Relaxed crystal structures

LuIrSn (F-43m), relaxed in r2SCAN:
{"group": "F-43m", "cell": {"a": 6.478}, "sites": [["Lu", "4a", 0, 0, 0], ["Sn", "4b", 0.5, 0.5, 0.5], ["Ir", "4c", 0.25, 0.25, 0.25]]}

Nb3Ir4Sn4 (P-43m), relaxed in r2SCAN:
{"group": "P-43m", "cell": {"a": 6.201}, "sites": [["Nb", "3c", 0, 0.5, 0.5], ["Sn", "1b", 0.5, 0.5, 0.5], ["Sn", "3d", 0.5, 0, 0], ["Ir", "4e", 0.2584, 0.2584, 0.2584]]}
